Relaxed crystal structures

MnCo2Al4 (P4/mmm), relaxed in r2SCAN:
{"group": "P4/mmm", "cell": {"a": 3.997, "c": 5.866}, "sites": [["Mn", "1a", 0, 0, 0], ["Co", "1b", 0, 0, 0.5], ["Co", "1c", 0.5, 0.5, 0], ["Al", "4i", 0, 0.5, 0.2702]]}

TcCo2In4 (P4/mmm), relaxed in r2SCAN:
{"group": "P4/mmm", "cell": {"a": 4.453, "c": 6.31}, "sites": [["Tc", "1a", 0, 0, 0], ["Co", "1b", 0, 0, 0.5], ["Co", "1c", 0.5, 0.5, 0], ["In", "4i", 0, 0.5, 0.2651]]}

MnCo2In4 (P4/mmm), relaxed in r2SCAN:
{"group": "P4/mmm", "cell": {"a": 4.449, "c": 6.436}, "sites": [["Mn", "1a", 0, 0, 0], ["Co", "1b", 0, 0, 0.5], ["Co", "1c", 0.5, 0.5, 0], ["In", "4i", 0, 0.5, 0.2674]]}

TcCo2Ga4 (P4/mmm), relaxed in r2SCAN:
{"group": "P4/mmm", "cell": {"a": 4.065, "c": 5.782}, "sites": [["Tc", "1a", 0, 0, 0], ["Co", "1b", 0, 0, 0.5], ["Co", "1c", 0.5, 0.5, 0], ["Ga", "4i", 0, 0.5, 0.2694]]}

MnNi2In4 (P4/mmm), relaxed in r2SCAN:
{"group": "P4/mmm", "cell": {"a": 4.411, "c": 6.392}, "sites": [["Mn", "1a", 0, 0, 0], ["Ni", "1b", 0, 0, 0.5], ["Ni", "1c", 0.5, 0.5, 0], ["In", "4i", 0, 0.5, 0.2658]]}
